Relaxed structures from a DFT study of one H2 molecule on free-standing monolayer 1H-MoS2 with one Mo vacancy

They can include metastable forms, forms that only their symmetry keeps from distorting, and reference structures, such as a clean host or a free molecule. Many lattices were held, and may come from another functional. Learned potentials proposed many of the starting structures, and made any amorphous part.

A sheet (2 H, 26 Mo and 54 S atoms), relaxed in r2SCAN+rVV10:
82
Lattice="14.2902 8.2505 0 -14.2902 8.2505 0 0 0 17" pbc="T T F"
S -3.134 1.814 5.273
S 3.139 1.813 5.275
S 0.003 1.918 5.251
S -7.917 4.575 5.258
S -4.748 4.575 5.261
S -1.587 4.62 5.269
S 1.594 4.619 5.271
S 4.754 4.576 5.261
S 7.922 4.576 5.257
S -12.63 7.296 5.253
S -9.495 7.322 5.27
S -6.338 7.326 5.26
S 6.344 7.327 5.262
S 9.499 7.322 5.27
S 12.634 7.296 5.25
S -3.168 7.351 5.26
S 0.003 7.359 5.258
S 3.175 7.351 5.262
S -7.952 10.082 5.261
S -4.775 10.084 5.26
S -1.581 10.103 5.261
S 1.587 10.103 5.262
S 4.781 10.084 5.262
S 7.958 10.082 5.262
S -3.2 12.819 5.269
S 3.206 12.818 5.27
S 0.003 12.882 5.274
Mo -4.738 2.74 6.822
Mo 4.744 2.74 6.822
Mo -1.541 2.773 6.822
Mo 1.546 2.773 6.824
Mo -9.495 5.487 6.823
Mo -6.336 5.491 6.822
Mo -3.179 5.521 6.822
Mo 0.003 5.536 6.823
Mo 3.185 5.521 6.823
Mo 6.342 5.491 6.822
Mo 9.501 5.487 6.823
Mo -11.117 8.205 6.825
Mo 11.123 8.205 6.822
Mo -7.918 8.25 6.822
Mo -4.76 8.254 6.821
Mo -1.58 8.27 6.822
Mo 1.586 8.27 6.823
Mo 4.766 8.254 6.823
Mo 7.924 8.25 6.823
Mo -6.365 11 6.822
Mo -3.185 10.99 6.822
Mo 0.003 11.03 6.823
Mo 3.191 10.99 6.823
Mo 6.371 11 6.823
Mo -1.625 13.783 6.823
Mo 1.63 13.783 6.823
S -3.134 1.814 8.371
S 3.141 1.814 8.372
S 0.002 1.917 8.394
S -7.916 4.576 8.387
S -4.748 4.576 8.383
S -1.588 4.62 8.375
S 1.594 4.62 8.377
S 4.755 4.575 8.383
S 7.922 4.575 8.387
S -12.627 7.295 8.397
S -9.492 7.323 8.376
S -6.337 7.327 8.382
S 6.344 7.327 8.383
S 9.5 7.323 8.376
S 12.635 7.296 8.395
S -3.169 7.351 8.382
S 0.003 7.359 8.387
S 3.175 7.351 8.383
S -7.952 10.082 8.383
S -4.774 10.083 8.382
S -1.582 10.103 8.383
S 1.588 10.103 8.383
S 4.781 10.083 8.384
S 7.958 10.082 8.384
S -3.2 12.817 8.376
S 3.206 12.818 8.376
S 0.003 12.882 8.372
H 1.249 1.287 11.314
H 1.827 1.117 11.75

A sheet (2 H, 26 Mo and 54 S atoms), relaxed in r2SCAN+rVV10:
82
Lattice="14.2902 8.2505 0 -14.2902 8.2505 0 0 0 17" pbc="T T F"
S 3.173 1.839 6.949
S 0.032 1.934 6.944
S -7.938 4.583 6.944
S -4.757 4.572 6.939
S -1.589 4.614 6.949
S 1.604 4.637 6.939
S 4.762 4.595 6.937
S 7.922 4.573 6.936
S -12.611 7.281 6.858
S -9.51 7.332 6.932
S -6.351 7.323 6.939
S -3.179 7.339 6.94
S 6.345 7.334 6.94
S 9.5 7.319 6.949
S 0.001 7.353 6.936
S 3.179 7.358 6.936
S -7.947 10.084 6.943
S -4.783 10.07 6.936
S -1.599 10.08 6.936
S 1.584 10.091 6.942
S 4.773 10.089 6.939
S 7.953 10.085 6.939
S -3.214 12.793 6.938
S -0.006 12.834 6.948
S 3.186 12.82 6.932
S -1.66 15.506 6.941
S -3.132 1.809 6.952
H -13.756 7.94 7.189
Mo -4.741 2.737 8.5
Mo -1.542 2.771 8.501
Mo 1.58 2.803 8.501
Mo 4.757 2.766 8.501
Mo -9.534 5.505 8.5
Mo -6.347 5.492 8.5
Mo -3.186 5.512 8.5
Mo 0.007 5.535 8.5
Mo 3.19 5.535 8.5
Mo 6.346 5.499 8.5
Mo -7.936 8.242 8.5
Mo -4.773 8.245 8.5
Mo 11.119 8.201 8.5
Mo -11.056 8.274 8.5
Mo -1.589 8.256 8.5
Mo 1.588 8.263 8.5
Mo 4.764 8.262 8.5
Mo 7.924 8.254 8.5
Mo -6.362 10.994 8.5
Mo -3.198 10.971 8.5
Mo -0.017 10.999 8.5
Mo 3.185 11.003 8.5
Mo 6.361 11.002 8.5
Mo -4.789 13.728 8.5
Mo -1.637 13.732 8.5
Mo 1.597 13.689 8.5
H -13.754 7.944 9.811
S -3.132 1.808 10.049
S 3.173 1.839 10.052
S 0.032 1.936 10.059
S -7.938 4.583 10.057
S -4.757 4.572 10.061
S -1.589 4.615 10.052
S 1.604 4.637 10.062
S 4.762 4.596 10.064
S 7.923 4.574 10.065
S -12.611 7.281 10.142
S -9.51 7.332 10.069
S -6.351 7.323 10.061
S -3.179 7.339 10.061
S 6.345 7.335 10.061
S 9.5 7.32 10.052
S 0.001 7.354 10.064
S 3.179 7.358 10.064
S -7.947 10.084 10.058
S -4.782 10.07 10.064
S -1.599 10.08 10.064
S 1.584 10.092 10.058
S 4.773 10.089 10.061
S 7.953 10.085 10.061
S -3.213 12.794 10.062
S -0.006 12.834 10.051
S 3.186 12.82 10.069
S -1.659 15.507 10.057

A sheet (2 H, 26 Mo and 54 S atoms), relaxed in r2SCAN+rVV10:
82
Lattice="14.2902 8.2505 0 -14.2902 8.2505 0 0 0 17" pbc="T T F"
S -3.135 1.811 5.213
S 3.138 1.811 5.21
S 0.001 1.915 5.189
S -7.919 4.573 5.194
S -4.749 4.572 5.198
S -1.589 4.616 5.206
S 1.591 4.617 5.206
S 4.752 4.573 5.197
S 7.921 4.573 5.193
S -12.631 7.294 5.19
S -9.496 7.32 5.205
S -6.34 7.323 5.196
S -3.17 7.348 5.197
S 3.172 7.349 5.196
S 6.342 7.324 5.196
S 9.5 7.321 5.207
S 12.636 7.295 5.193
S 0.001 7.356 5.194
S -7.954 10.079 5.197
S -4.776 10.081 5.196
S -1.582 10.102 5.198
S 1.585 10.101 5.198
S 4.779 10.081 5.197
S 7.957 10.08 5.198
S -3.2 12.817 5.207
S 3.203 12.816 5.206
S 0.001 12.881 5.213
Mo -4.739 2.737 6.76
Mo 4.742 2.737 6.758
Mo -1.542 2.77 6.761
Mo 1.544 2.77 6.76
Mo -9.497 5.484 6.759
Mo -6.338 5.488 6.758
Mo -3.181 5.518 6.759
Mo 0.001 5.534 6.759
Mo 3.183 5.519 6.758
Mo 6.34 5.488 6.757
Mo 9.499 5.484 6.759
Mo -11.118 8.202 6.759
Mo -7.919 8.248 6.757
Mo 7.922 8.247 6.758
Mo 11.121 8.202 6.763
Mo -4.762 8.251 6.757
Mo -1.582 8.268 6.758
Mo 1.584 8.268 6.758
Mo 4.764 8.251 6.757
Mo -6.367 10.997 6.757
Mo -3.187 10.987 6.758
Mo 0.001 11.028 6.76
Mo 3.189 10.987 6.759
Mo 6.369 10.997 6.758
Mo -1.626 13.781 6.763
Mo 1.629 13.78 6.762
S -3.135 1.812 8.311
S 3.138 1.812 8.308
S 0.002 1.917 8.333
S -7.918 4.573 8.323
S -4.75 4.574 8.32
S -1.59 4.618 8.313
S 1.592 4.618 8.312
S 4.752 4.573 8.319
S 7.92 4.572 8.322
S -12.628 7.292 8.334
S -9.494 7.321 8.312
S -6.339 7.324 8.318
S -3.171 7.349 8.319
S 3.173 7.349 8.319
S 6.341 7.324 8.318
S 9.496 7.32 8.313
S 12.629 7.291 8.338
S 0.001 7.357 8.323
S -7.953 10.079 8.319
S -4.777 10.08 8.318
S -1.584 10.101 8.32
S 1.586 10.101 8.32
S 4.779 10.08 8.319
S 7.955 10.079 8.32
S -3.203 12.814 8.313
S 3.205 12.815 8.313
S 0.001 12.88 8.311
H 0.08 0.048 11.071
H -14.267 8.259 11.811

A sheet (2 H, 26 Mo and 54 S atoms), relaxed in r2SCAN+rVV10:
82
Lattice="14.2902 8.2505 0 -14.2902 8.2505 0 0 0 17" pbc="T T F"
S -3.134 1.812 5.402
S 3.14 1.814 5.398
S 0.002 1.917 5.376
S -7.917 4.574 5.382
S -4.748 4.573 5.387
S -1.588 4.618 5.395
S 1.592 4.619 5.394
S 4.754 4.575 5.386
S 7.923 4.575 5.384
S -12.629 7.295 5.375
S -9.494 7.321 5.393
S -6.338 7.325 5.386
S -3.169 7.35 5.387
S 6.344 7.325 5.386
S 9.501 7.322 5.397
S 12.637 7.296 5.382
S 0.002 7.359 5.383
S 3.173 7.35 5.386
S -7.952 10.082 5.386
S -4.775 10.083 5.386
S -1.582 10.103 5.388
S 1.586 10.103 5.387
S 4.78 10.082 5.386
S 7.958 10.081 5.388
S -3.2 12.818 5.397
S 3.204 12.818 5.395
S 0.001 12.882 5.402
Mo -4.738 2.739 6.949
Mo 4.743 2.739 6.947
Mo -1.54 2.772 6.95
Mo 1.545 2.772 6.947
Mo -9.496 5.486 6.947
Mo -6.337 5.49 6.947
Mo -3.18 5.52 6.948
Mo 0.002 5.535 6.948
Mo 3.184 5.52 6.947
Mo 6.342 5.49 6.947
Mo 9.5 5.486 6.949
Mo -11.118 8.204 6.946
Mo -7.918 8.249 6.946
Mo 7.923 8.249 6.948
Mo -4.761 8.252 6.947
Mo -1.581 8.269 6.948
Mo 1.585 8.269 6.948
Mo 4.766 8.252 6.947
Mo -6.366 10.998 6.947
Mo -3.186 10.988 6.949
Mo 0.002 11.03 6.95
Mo 3.19 10.989 6.947
Mo 6.37 10.999 6.947
Mo 1.63 13.782 6.95
Mo 11.122 8.203 6.952
Mo -1.625 13.782 6.952
S -3.134 1.813 8.5
S 3.139 1.813 8.496
S 0.003 1.917 8.521
S -7.917 4.575 8.512
S -4.749 4.575 8.509
S -1.588 4.62 8.501
S 1.593 4.619 8.5
S 4.753 4.575 8.508
S 7.921 4.574 8.512
S -12.629 7.295 8.52
S -9.494 7.322 8.499
S -6.339 7.326 8.508
S -3.17 7.35 8.509
S 6.342 7.325 8.508
S 9.497 7.321 8.503
S 12.631 7.293 8.526
S 0.003 7.358 8.512
S 3.174 7.35 8.508
S -7.953 10.08 8.508
S -4.776 10.081 8.509
S -1.583 10.102 8.51
S 1.587 10.102 8.509
S 4.78 10.082 8.508
S 7.957 10.08 8.509
S -3.202 12.816 8.503
S 3.206 12.817 8.501
S 0.003 12.881 8.5
H 13.939 8.125 11.625
H -13.923 8.312 11.59
